Relaxed structures: Pm-3m TiTc(111) on Pm-3m NdB6(111)

7 cells of TiTc(111) on 4 of NdB6(111), with [12-3] along [10-1]; the film is strained by +1.0% and +1.0% in the plane and −1.1% along its normal. The learned potential PET-MAD placed the film on the substrate, for up to three pairs of terminations. DFT then relaxed up to 6 Å on each side of the interface, with the rest of the substrate held and the rest of the film rigid, and the same atoms of each slab alone.

The interface (120 B, 20 Nd, 49 Tc and 49 Ti atoms), relaxed in r2SCAN+rVV10:
238
Lattice="11.6651 0 0 -5.8326 10.1023 0 0 0 36" pbc="T T F"
B 0.806 0.465 6.557
B 5.028 0.463 6.563
B 6.639 0.465 6.557
B 10.861 0.463 6.563
B 2.919 4.123 6.56
B 8.752 4.123 6.56
B -2.11 5.516 6.557
B 2.112 5.514 6.563
B 3.723 5.516 6.557
B 7.944 5.514 6.563
B 0.003 9.175 6.56
B 5.835 9.175 6.56
Nd -0.007 3.367 6.973
Nd 5.826 3.367 6.973
Nd -2.923 8.418 6.973
Nd 2.909 8.418 6.973
B 2.059 1.19 7.302
B 3.775 1.189 7.303
B 7.891 1.19 7.302
B 9.608 1.189 7.303
B 2.917 2.672 7.298
B 8.749 2.672 7.298
B -0.857 6.241 7.302
B 0.859 6.24 7.303
B 4.975 6.241 7.302
B 6.692 6.24 7.303
B 0 7.724 7.298
B 5.833 7.724 7.298
B 2.916 0.687 8.784
B 8.748 0.687 8.784
B 2.05 2.186 8.781
B 3.78 2.185 8.783
B 7.882 2.186 8.781
B 9.613 2.185 8.783
B -0.001 5.738 8.784
B 5.832 5.738 8.784
B -0.867 7.237 8.781
B 0.864 7.236 8.783
B 4.966 7.237 8.781
B 6.696 7.236 8.783
Nd -2.914 5.046 9.337
Nd 2.919 5.046 9.337
Nd -5.83 10.098 9.337
Nd 0.002 10.098 9.337
B -0.879 2.863 9.762
B 0.876 2.863 9.761
B 4.954 2.863 9.762
B 6.708 2.863 9.761
B -0.003 4.383 9.763
B 5.83 4.383 9.763
B -3.795 7.915 9.762
B -2.041 7.914 9.761
B 2.037 7.915 9.762
B 3.792 7.914 9.761
B -2.919 9.434 9.763
B 2.913 9.434 9.763
B 0.001 2.361 11.204
B 5.833 2.361 11.204
B -0.874 3.873 11.204
B 0.872 3.872 11.203
B 4.959 3.873 11.204
B 6.705 3.872 11.203
B -2.916 7.412 11.204
B 2.917 7.412 11.204
B -3.79 8.924 11.204
B -2.044 8.923 11.203
B 2.043 8.924 11.204
B 3.788 8.923 11.203
Nd 2.916 1.684 11.723
Nd 8.749 1.684 11.723
Nd 0 6.735 11.723
Nd 5.833 6.735 11.723
B -2.059 4.527 12.148
B 2.944 6.057 12.144
B -0.882 9.622 12.145
B -0.016 1.018 12.184
B 5.833 1.032 12.178
B 2.065 4.53 12.163
B 3.809 4.537 12.177
B 7.857 4.533 12.177
B -2.941 6.05 12.165
B -4.945 9.611 12.182
B 0.876 9.626 12.167
B 4.962 9.575 12.184
B 4.923 0.508 13.583
B 6.676 0.53 13.644
B 10.751 0.471 13.612
B 0.869 0.557 13.614
B 8.761 4.007 13.585
B 2.955 4.056 13.643
B -2.031 5.521 13.562
B 7.872 5.515 13.642
B 2.07 5.582 13.56
B 3.814 5.585 13.583
B -0.035 9.102 13.562
B 5.882 9.073 13.615
Nd 0.1 3.454 14.028
Nd -2.889 8.304 14.029
Nd 2.808 8.441 14.023
Nd 5.826 3.372 14.208
B -0.846 6.197 14.471
B 0.895 6.27 14.472
B -0.04 7.738 14.47
B 9.557 1.12 14.597
B 3.782 1.173 14.588
B 7.833 1.199 14.647
B 2.028 1.264 14.595
B 2.957 2.72 14.644
B 8.757 2.689 14.591
B 4.96 6.239 14.587
B 6.712 6.18 14.644
B 5.917 7.713 14.595
B 9.765 2.187 15.947
B 0.082 5.694 15.901
B -0.934 7.184 15.902
B 0.865 7.325 15.9
B 2.852 0.556 15.952
B 4.899 7.356 15.952
B 3.918 2.053 16.12
B 7.939 2.363 16.125
B 5.655 5.686 16.119
B 8.678 0.781 16.172
B 2.177 2.199 16.172
B 6.66 7.115 16.166
Nd 0.005 0.002 16.255
Nd -2.488 4.947 16.355
Nd 2.795 5.472 16.351
Nd -0.305 9.783 16.355
B -0.522 2.883 16.549
B -3.065 9.114 16.546
B 3.605 8.199 16.553
B 0.16 4.393 16.949
B -2.101 7.767 16.948
B 1.953 8.045 16.947
B 5.245 2.534 17.173
B 6.855 3.269 17.182
B 5.416 4.296 17.178
B 1.117 2.951 17.265
B -3.827 7.657 17.261
B 2.723 9.593 17.269
Tc 0.007 6.733 17.947
Tc 7.078 1.265 18.047
Tc 3.397 3.345 18.042
Tc 7.038 5.496 18.049
Tc -0.839 2.531 18.479
Tc 4.066 8.116 18.483
Tc -3.216 9.562 18.474
Ti 4.346 1.392 19.137
Ti 8.294 3.079 19.144
Ti 4.866 5.649 19.141
Ti 0.836 4.405 19.17
Ti -2.429 7.185 19.17
Ti 1.6 8.619 19.167
Ti 0.015 0.008 19.32
Tc 9.215 0.453 19.779
Tc 1.634 1.906 19.804
Tc 5.84 3.373 19.838
Tc 6.67 7.761 19.794
Tc -1.691 4.873 19.906
Tc 2.474 6.201 19.902
Tc -0.763 9.144 19.899
Ti 6.733 0.98 20.821
Ti 3.313 3.79 20.824
Ti 7.461 5.352 20.825
Ti 0.003 6.74 20.868
Ti -0.869 2.446 20.954
Ti 4.155 8.131 20.96
Ti -3.275 9.645 20.956
Tc 0.002 0.005 21.728
Tc 4.196 1.454 21.705
Tc 8.317 2.912 21.706
Tc 0.83 4.327 21.739
Tc 4.997 5.751 21.706
Tc -2.502 7.23 21.738
Tc 1.678 8.664 21.736
Ti 9.153 0.491 22.598
Ti 1.673 1.939 22.6
Ti 5.834 3.373 22.572
Ti -1.696 4.842 22.602
Ti 2.492 6.223 22.598
Ti 6.671 7.695 22.598
Ti -0.798 9.159 22.6
Tc 6.665 0.97 23.475
Tc -0.834 2.413 23.475
Tc 3.332 3.856 23.475
Tc 7.498 5.299 23.475
Tc -0.001 6.742 23.475
Tc 4.165 8.185 23.475
Tc -3.334 9.629 23.475
Ti -0.001 0.007 24.357
Ti 4.165 1.45 24.357
Ti 8.331 2.894 24.357
Ti 0.832 4.337 24.357
Ti 4.998 5.78 24.357
Ti -2.501 7.223 24.357
Ti 1.665 8.666 24.357
Tc 9.167 0.488 25.227
Tc 1.668 1.931 25.227
Tc 5.834 3.374 25.227
Tc -1.665 4.817 25.227
Tc 2.501 6.261 25.227
Tc 6.667 7.704 25.227
Tc -0.832 9.147 25.227
Ti 6.667 0.97 26.075
Ti -0.832 2.413 26.075
Ti 3.334 3.856 26.075
Ti 7.5 5.299 26.075
Ti 0.001 6.743 26.075
Ti 4.168 8.186 26.075
Ti -3.331 9.629 26.075
Tc 0.004 0.007 26.997
Tc 4.17 1.451 26.997
Tc 8.336 2.894 26.997
Tc 0.837 4.337 26.997
Tc 5.003 5.78 26.997
Tc -2.496 7.223 26.997
Tc 1.67 8.667 26.997
Ti 9.172 0.488 27.857
Ti 1.673 1.931 27.857
Ti 5.839 3.374 27.857
Ti -1.66 4.817 27.857
Ti 2.506 6.261 27.857
Ti 6.672 7.704 27.857
Ti -0.827 9.147 27.857
Tc 6.675 0.963 28.638
Tc -0.824 2.406 28.638
Tc 3.343 3.85 28.638
Tc 7.509 5.293 28.638
Tc 0.01 6.736 28.638
Tc 4.176 8.179 28.638
Tc -3.323 9.622 28.638
Ti 0.009 0 29.432
Ti 4.175 1.444 29.432
Ti 8.341 2.887 29.432
Ti 0.842 4.33 29.432
Ti 5.008 5.773 29.432
Ti -2.491 7.216 29.432
Ti 1.675 8.659 29.432

The strained slab of Pm-3m TiTc(111) alone (49 Tc and 49 Ti atoms), relaxed in r2SCAN+rVV10:
98
Lattice="11.6651 0 0 -5.8326 10.1023 0 0 0 25.6" pbc="T T F"
Tc 6.425 0.682 7.339
Tc -0.948 2.695 7.346
Tc 3.322 3.961 7.31
Tc 7.757 5.223 7.349
Tc -0.136 6.764 7.408
Tc 4.311 8.132 7.372
Tc -3.163 9.604 7.361
Ti 0.016 0.1 8.028
Ti 4.1 1.61 8.049
Ti 8.203 2.733 8.024
Ti 0.955 4.332 8.043
Ti 5.07 5.699 8.044
Ti 1.817 8.619 8.011
Ti -2.608 7.243 8.063
Tc -1.652 4.767 8.471
Tc -0.82 9.17 8.47
Tc 9.188 0.452 8.74
Tc 2.542 6.293 8.704
Tc 6.639 7.717 8.675
Tc 1.656 1.955 8.763
Tc 5.844 3.356 8.782
Ti -0.838 2.409 9.741
Ti 3.349 3.894 9.741
Ti 7.515 5.26 9.748
Ti -3.339 9.662 9.745
Ti 6.657 0.938 9.752
Ti 0.015 6.749 9.76
Ti 4.207 8.183 9.75
Tc 0.009 0.016 10.563
Tc 4.162 1.451 10.579
Tc 8.333 2.87 10.566
Tc 0.828 4.349 10.574
Tc 5.027 5.778 10.58
Tc -2.504 7.224 10.583
Tc 1.678 8.656 10.568
Ti 9.167 0.478 11.477
Ti 1.663 1.94 11.482
Ti 5.832 3.367 11.484
Ti -1.667 4.811 11.47
Ti 2.507 6.262 11.488
Ti 6.669 7.7 11.478
Ti -0.837 9.149 11.467
Tc 6.664 0.965 12.348
Tc -0.835 2.408 12.348
Tc 3.331 3.852 12.348
Tc 7.497 5.295 12.348
Tc -0.002 6.738 12.348
Tc 4.165 8.181 12.348
Tc -3.334 9.624 12.348
Ti -0.001 0.003 13.229
Ti 4.165 1.446 13.229
Ti 8.331 2.889 13.229
Ti 0.832 4.333 13.229
Ti 4.998 5.776 13.229
Ti -2.501 7.219 13.229
Ti 1.665 8.662 13.229
Tc 9.167 0.483 14.1
Tc 1.668 1.927 14.1
Tc 5.834 3.37 14.1
Tc -1.665 4.813 14.1
Tc 2.501 6.256 14.1
Tc 6.667 7.699 14.1
Tc -0.832 9.143 14.1
Ti 6.667 0.966 14.948
Ti -0.832 2.409 14.948
Ti 3.334 3.852 14.948
Ti 7.5 5.295 14.948
Ti 0.001 6.738 14.948
Ti 4.167 8.181 14.948
Ti -3.332 9.625 14.948
Tc 0.003 0.003 15.87
Tc 4.169 1.446 15.87
Tc 8.335 2.89 15.87
Tc 0.836 4.333 15.87
Tc 5.003 5.776 15.87
Tc -2.497 7.219 15.87
Tc 1.67 8.662 15.87
Ti 9.171 0.484 16.729
Ti 1.672 1.927 16.729
Ti 5.838 3.37 16.729
Ti -1.661 4.813 16.729
Ti 2.506 6.256 16.729
Ti 6.672 7.699 16.729
Ti -0.827 9.143 16.729
Tc 6.675 0.959 17.511
Tc -0.824 2.402 17.511
Tc 3.342 3.845 17.511
Tc 7.508 5.289 17.511
Tc 0.009 6.732 17.511
Tc 4.175 8.175 17.511
Tc -3.324 9.618 17.511
Ti 4.174 1.439 18.305
Ti 8.341 2.882 18.305
Ti 0.842 4.325 18.305
Ti 5.008 5.769 18.305
Ti -2.491 7.212 18.305
Ti 1.675 8.655 18.305
Ti -5.824 10.098 18.305

The interface (120 B, 20 Nd, 49 Tc and 49 Ti atoms), relaxed in r2SCAN+rVV10:
238
Lattice="11.6651 0 0 -5.8326 10.1023 0 0 0 36" pbc="T T F"
B 0.806 0.465 6.572
B 5.028 0.463 6.578
B 6.639 0.465 6.572
B 10.861 0.463 6.578
B 2.919 4.123 6.574
B 8.752 4.123 6.574
B -2.11 5.516 6.572
B 2.112 5.514 6.578
B 3.723 5.516 6.572
B 7.944 5.514 6.578
B 0.003 9.175 6.574
B 5.835 9.175 6.574
Nd -0.007 3.367 6.988
Nd 5.826 3.367 6.988
Nd -2.923 8.418 6.988
Nd 2.909 8.418 6.988
B 2.059 1.19 7.317
B 3.775 1.189 7.318
B 7.891 1.19 7.317
B 9.608 1.189 7.318
B 2.917 2.672 7.313
B 8.749 2.672 7.313
B -0.857 6.241 7.317
B 0.859 6.24 7.318
B 4.975 6.241 7.317
B 6.692 6.24 7.318
B 0 7.724 7.313
B 5.833 7.724 7.313
B 2.916 0.687 8.799
B 8.748 0.687 8.799
B 2.05 2.186 8.796
B 3.78 2.185 8.798
B 7.882 2.186 8.796
B 9.613 2.185 8.798
B -0.001 5.738 8.799
B 5.832 5.738 8.799
B -0.867 7.237 8.796
B 0.864 7.236 8.798
B 4.966 7.237 8.796
B 6.696 7.236 8.798
Nd -2.914 5.046 9.352
Nd 2.919 5.046 9.352
Nd -5.83 10.098 9.352
Nd 0.002 10.098 9.352
B -0.879 2.863 9.777
B 0.876 2.863 9.775
B 4.954 2.863 9.777
B 6.708 2.863 9.775
B -0.003 4.383 9.778
B 5.83 4.383 9.778
B -3.795 7.915 9.777
B -2.041 7.914 9.775
B 2.037 7.915 9.777
B 3.792 7.914 9.775
B -2.919 9.434 9.778
B 2.913 9.434 9.778
B 0.001 2.361 11.219
B 5.833 2.361 11.219
B -0.874 3.873 11.219
B 0.872 3.872 11.218
B 4.959 3.873 11.219
B 6.705 3.872 11.218
B -2.916 7.412 11.219
B 2.917 7.412 11.219
B -3.79 8.924 11.219
B -2.044 8.923 11.218
B 2.043 8.924 11.219
B 3.788 8.923 11.218
Nd 2.916 1.684 11.738
Nd 8.749 1.684 11.738
Nd 0 6.735 11.738
Nd 5.833 6.735 11.738
B -0.027 1.001 12.185
B 5.856 1.004 12.162
B 7.882 4.522 12.203
B -2.028 4.562 12.203
B 2.038 4.567 12.16
B 3.795 4.576 12.184
B -2.934 6.067 12.204
B 2.917 6.085 12.195
B -4.975 9.582 12.163
B -0.851 9.577 12.184
B 0.895 9.587 12.197
B 4.937 9.586 12.196
B 0.886 0.474 13.579
B 4.984 0.528 13.576
B 6.736 0.537 13.597
B 2.884 4.047 13.577
B 8.809 4.024 13.642
B 7.833 5.512 13.639
B -2.054 5.615 13.64
B 2.002 5.561 13.595
B 5.845 9.052 13.596
B 10.789 0.456 13.668
B 3.754 5.585 13.663
B 0.046 9.111 13.666
Nd 0.033 3.258 14.032
Nd 5.73 3.385 14.02
Nd -2.836 8.501 14.02
Nd 2.925 8.42 14.423
B 2.068 1.142 14.499
B 3.813 1.213 14.498
B 2.883 2.691 14.499
B 7.885 1.187 14.603
B 8.854 2.656 14.625
B 0.863 6.232 14.6
B 6.628 6.159 14.622
B -0.891 6.335 14.623
B 5.838 7.733 14.604
B 9.635 1.113 14.688
B 4.902 6.25 14.681
B 0.052 7.784 14.684
B 2.971 0.658 15.936
B 2.012 2.15 15.935
B 3.785 2.236 15.935
B 7.802 2.307 15.96
B -0.06 5.598 15.956
B 6.856 7.246 15.955
B 8.562 0.632 16.15
B 1.009 7.095 16.149
B 5.022 7.423 16.149
B 9.575 2.067 16.201
B 5.761 5.831 16.198
B -0.737 7.253 16.201
Nd 5.731 0.419 16.308
Nd 2.61 4.747 16.309
Nd -5.407 9.981 16.312
Nd -2.915 5.051 16.362
B 6.506 3.143 16.512
B -0.13 4.059 16.513
B -3.44 7.955 16.514
B 0.876 2.785 17.014
B 4.902 2.9 17.019
B -2.845 9.461 17.02
B -0.905 2.71 17.238
B 5.732 4.486 17.242
B 2.298 7.596 17.244
B -1.885 7.953 17.245
B 3.943 8.289 17.248
B 2.522 9.366 17.247
Ti 2.917 1.684 18.117
Ti 10.008 0.537 18.245
Ti 4.238 6.223 18.235
Ti 0.368 8.386 18.249
Ti 7.094 2.991 18.548
Ti -0.294 4.64 18.546
Ti -3.862 7.527 18.549
Tc 7.788 0.586 19.121
Tc 0.401 2.17 19.079
Tc 4.612 3.625 19.077
Tc 1.452 6.436 19.12
Tc 5.371 8.124 19.124
Tc -2.07 9.354 19.078
Tc -2.908 5.051 19.325
Ti 5.345 1.098 19.99
Ti 2.219 4.063 19.998
Ti 2.923 8.413 19.952
Ti -4.624 9.98 20
Ti 9.62 2.677 20.133
Ti 6.269 5.486 20.132
Ti -1.291 6.981 20.134
Tc 2.927 1.682 20.824
Tc 10.373 0.289 20.866
Tc 3.821 6.033 20.862
Tc 0.412 8.833 20.861
Tc 7.065 3.069 20.956
Tc -0.347 4.575 20.95
Tc -3.775 7.508 20.95
Ti 7.908 0.676 21.804
Ti 0.458 2.168 21.837
Ti 4.576 3.575 21.837
Ti 1.3 6.503 21.805
Ti 5.393 7.976 21.802
Ti -2.092 9.412 21.837
Ti -2.909 5.057 21.853
Tc 2.923 8.42 22.645
Tc 5.417 1.178 22.659
Tc 9.592 2.653 22.68
Tc 2.118 4.099 22.665
Tc 6.253 5.535 22.682
Tc -1.242 6.982 22.683
Tc -4.596 9.887 22.666
Ti 10.42 0.247 23.55
Ti 2.921 1.69 23.55
Ti 7.088 3.134 23.55
Ti -0.412 4.577 23.55
Ti 3.755 6.02 23.55
Ti -3.744 7.463 23.55
Ti 0.422 8.906 23.55
Tc 7.921 0.728 24.432
Tc 0.422 2.171 24.432
Tc 4.588 3.615 24.432
Tc -2.911 5.058 24.432
Tc 1.255 6.501 24.432
Tc 5.421 7.944 24.432
Tc -2.078 9.387 24.432
Ti 5.421 1.21 25.32
Ti 9.587 2.653 25.32
Ti 2.088 4.096 25.32
Ti 6.254 5.539 25.32
Ti -1.245 6.983 25.32
Ti 2.921 8.426 25.32
Ti -4.578 9.869 25.32
Tc 10.423 0.248 26.197
Tc 2.924 1.691 26.197
Tc 7.09 3.134 26.197
Tc -0.409 4.577 26.197
Tc 3.758 6.021 26.197
Tc -3.741 7.464 26.197
Tc 0.425 8.907 26.197
Ti 7.923 0.729 27.022
Ti 0.424 2.172 27.022
Ti 4.59 3.615 27.022
Ti -2.909 5.058 27.022
Ti 1.257 6.501 27.022
Ti 5.424 7.944 27.022
Ti -2.075 9.388 27.022
Tc 5.423 1.207 28.098
Tc 9.589 2.65 28.098
Tc 2.09 4.093 28.098
Tc 6.256 5.537 28.098
Tc -1.243 6.98 28.098
Tc 2.924 8.423 28.098
Tc -4.575 9.866 28.098
Ti 10.425 0.242 28.749
Ti 2.926 1.685 28.749
Ti 7.092 3.128 28.749
Ti -0.407 4.571 28.749
Ti 3.759 6.015 28.749
Ti -3.74 7.458 28.749
Ti 0.426 8.901 28.749
Tc 7.922 0.72 29.409
Tc 0.423 2.163 29.409
Tc 4.589 3.606 29.409
Tc -2.91 5.05 29.409
Tc 1.256 6.493 29.409
Tc 5.422 7.936 29.409
Tc -2.077 9.379 29.409

The strained slab of Pm-3m TiTc(111) alone (49 Tc and 49 Ti atoms), relaxed in r2SCAN+rVV10:
98
Lattice="11.6651 0 0 -5.8326 10.1023 0 0 0 24" pbc="T T F"
Ti 10.433 0.22 6.544
Ti 2.934 1.663 6.544
Ti 7.1 3.106 6.544
Ti -0.399 4.549 6.544
Ti 3.767 5.992 6.544
Ti -3.732 7.436 6.544
Ti 0.434 8.879 6.544
Tc 7.931 0.7 7.263
Tc 0.432 2.143 7.263
Tc 4.598 3.586 7.263
Tc -2.901 5.029 7.263
Tc 1.265 6.473 7.263
Tc 5.431 7.916 7.263
Tc -2.068 9.359 7.263
Ti 5.423 1.181 8.124
Ti 9.59 2.624 8.124
Ti 2.091 4.067 8.124
Ti 6.257 5.51 8.124
Ti -1.242 6.953 8.124
Ti 2.924 8.396 8.124
Ti -4.575 9.839 8.124
Tc 10.428 0.221 8.947
Tc 2.929 1.664 8.947
Tc 7.095 3.108 8.947
Tc -0.404 4.551 8.947
Tc 3.762 5.994 8.947
Tc -3.737 7.437 8.947
Tc 0.429 8.88 8.947
Ti 7.926 0.704 9.855
Ti 0.427 2.147 9.855
Ti 4.593 3.59 9.855
Ti -2.906 5.033 9.855
Ti 1.26 6.477 9.855
Ti 5.426 7.92 9.855
Ti -2.073 9.363 9.855
Tc 5.426 1.186 10.723
Tc 9.592 2.629 10.723
Tc 2.093 4.073 10.723
Tc 6.259 5.516 10.723
Tc -1.24 6.959 10.723
Tc 2.926 8.402 10.723
Tc -4.573 9.845 10.723
Ti 10.423 0.227 11.608
Ti 2.924 1.671 11.608
Ti 7.09 3.114 11.608
Ti -0.409 4.557 11.608
Ti 3.757 6 11.608
Ti -3.742 7.443 11.608
Ti 0.424 8.886 11.608
Tc 7.923 0.708 12.49
Tc 0.424 2.151 12.49
Tc 4.59 3.595 12.49
Tc -2.909 5.038 12.49
Tc 1.257 6.481 12.49
Tc 5.423 7.924 12.49
Tc -2.076 9.367 12.49
Ti 5.423 1.19 13.378
Ti 9.589 2.633 13.378
Ti 2.09 4.076 13.378
Ti 6.257 5.52 13.378
Ti -1.243 6.963 13.378
Ti 2.924 8.406 13.378
Ti -4.575 9.849 13.378
Tc 10.426 0.228 14.255
Tc 2.927 1.671 14.255
Tc 7.093 3.115 14.255
Tc -0.406 4.558 14.255
Tc 3.76 6.001 14.255
Tc -3.739 7.444 14.255
Tc 0.427 8.887 14.255
Ti 7.925 0.709 15.08
Ti 0.426 2.152 15.08
Ti 4.593 3.595 15.08
Ti -2.906 5.038 15.08
Ti 1.26 6.482 15.08
Ti 5.426 7.925 15.08
Ti -2.073 9.368 15.08
Tc 5.425 1.187 16.156
Tc 9.591 2.63 16.156
Tc 2.092 4.074 16.156
Tc 6.259 5.517 16.156
Tc -1.24 6.96 16.156
Tc 2.926 8.403 16.156
Tc -4.573 9.846 16.156
Ti 10.427 0.222 16.807
Ti 2.928 1.665 16.807
Ti 7.094 3.108 16.807
Ti -0.405 4.552 16.807
Ti 3.761 5.995 16.807
Ti -3.738 7.438 16.807
Ti 0.428 8.881 16.807
Tc 7.924 0.7 17.467
Tc 0.425 2.143 17.467
Tc 4.591 3.587 17.467
Tc 8.758 5.03 17.467
Tc 1.258 6.473 17.467
Tc 5.425 7.916 17.467
Tc -2.074 9.359 17.467
